Relaxed structures from a DFT study of these cases:
- solid Ga(dmap)2(Me); molecular crystal, 2 formula units per primitive cell
- gaseous Ga(dmap)2(Me); 2 formula units per primitive cell

They can include metastable forms, forms that only their symmetry keeps from distorting, and reference structures, such as a clean host or a free molecule. Many lattices were held, and may come from another functional.

The crystal (GaC11H27N2O2), relaxed in rev-vdW-DF2 with the lattice free:
{"group": "P-1", "cell": {"a": 7.862, "b": 7.984, "c": 11.898, "alpha": 98.89, "beta": 92.81, "gamma": 102.91}, "sites": [["C", "2i", 0.0467, 0.7631, 0.9039], ["C", "2i", 0.1046, 0.3433, 0.183], ["C", "2i", 0.1293, 0.8261, 0.2379], ["C", "2i", 0.1808, 0.8749, 0.5606], ["C", "2i", 0.1854, 0.6585, 0.9156], ["C", "2i", 0.2228, 0.6997, 0.5175], ["C", "2i", 0.2537, 0.2629, 0.6331], ["C", "2i", 0.3133, 0.1709, 0.1228], ["C", "2i", 0.3269, 0.9869, 0.6491], ["C", "2i", 0.3333, 0.3147, 0.3189], ["C", "2i", 0.3886, 0.2241, 0.8115], ["Ga", "2i", 0.0032, 0.9896, 0.7489], ["H", "2i", 0.0065, 0.2115, 0.0116], ["H", "2i", 0.0503, 0.3958, 0.261], ["H", "2i", 0.0573, 0.7066, 0.265], ["H", "2i", 0.1166, 0.6182, 0.4556], ["H", "2i", 0.13, 0.5321, 0.9419], ["H", "2i", 0.1562, 0.2031, 0.5602], ["H", "2i", 0.1614, 0.7927, 0.1496], ["H", "2i", 0.1736, 0.9442, 0.4867], ["H", "2i", 0.1839, 0.4538, 0.1481], ["H", "2i", 0.2134, 0.3745, 0.6814], ["H", "2i", 0.2249, 0.097, 0.0483], ["H", "2i", 0.2353, 0.6296, 0.5894], ["H", "2i", 0.2413, 0.6337, 0.8329], ["H", "2i", 0.253, 0.8738, 0.2928], ["H", "2i", 0.2565, 0.3575, 0.3877], ["H", "2i", 0.2928, 0.7327, 0.9793], ["H", "2i", 0.3362, 0.3295, 0.8578], ["H", "2i", 0.346, 0.7161, 0.4752], ["H", "2i", 0.3526, 0.9088, 0.7141], ["H", "2i", 0.3815, 0.3121, 0.5999], ["H", "2i", 0.3939, 0.0866, 0.1515], ["H", "2i", 0.3952, 0.1283, 0.8677], ["H", "2i", 0.4018, 0.2848, 0.0969], ["H", "2i", 0.4029, 0.2211, 0.347], ["H", "2i", 0.4315, 0.4278, 0.3001], ["H", "2i", 0.4496, 0.0303, 0.6081], ["H", "2i", 0.4786, 0.7193, 0.2118], ["N", "2i", 0.214, 0.2289, 0.2172], ["N", "2i", 0.2696, 0.1376, 0.7095], ["O", "2i", 0.0178, 0.8484, 0.6085], ["O", "2i", 0.1227, 0.924, 0.8707]]}

A free molecule (11 C, 1 Ga, 27 H, 2 N and 2 O atoms), relaxed in rev-vdW-DF2:
43
pbc="F F F"
H 2.114 -3.289 0.315
H 1.696 -3.337 2.051
H 2.326 -1.828 1.318
H 1.731 2.842 2.077
H 3.088 2.804 0.917
H 2.491 1.284 1.654
H -0.344 -3.182 0.64
H 0.916 3.103 -0.252
H -2.87 -2.326 2.172
H -2.38 -2.42 0.446
H -3.563 -1.193 0.969
H -2.88 0.771 2.078
H -1.183 0.978 2.589
H -2.251 -0.207 3.445
H 1.027 2.5 -3.316
H -0.226 2.721 -2.05
H -0.541 1.634 -3.427
H 2.109 0.217 -3.517
H 0.467 -0.504 -3.555
H 1.622 -1.034 -2.302
H 0.373 -0.663 2.237
H -0.538 -2.1 2.824
H 2.602 1.876 -1.534
H 2.263 0.369 -0.609
H -2.234 -0.133 -2.532
H -2.621 1.366 -1.646
H -3.247 -0.199 -1.076
O 0.279 -1.504 -0.399
O 0.02 1.443 0.603
C 1.686 -2.708 1.144
C 2.188 2.267 1.259
C 0.27 -2.263 0.787
C 1.179 2.087 0.128
C -2.654 -1.735 1.26
C -1.993 0.249 2.468
C 0.231 1.994 -2.734
C 1.282 -0.175 -2.892
C -0.337 -1.454 1.944
C 1.812 1.287 -1.022
C -2.379 0.299 -1.53
N -1.569 -0.773 1.5
N 0.774 0.857 -1.977
Ga -0.738 0.079 -0.451
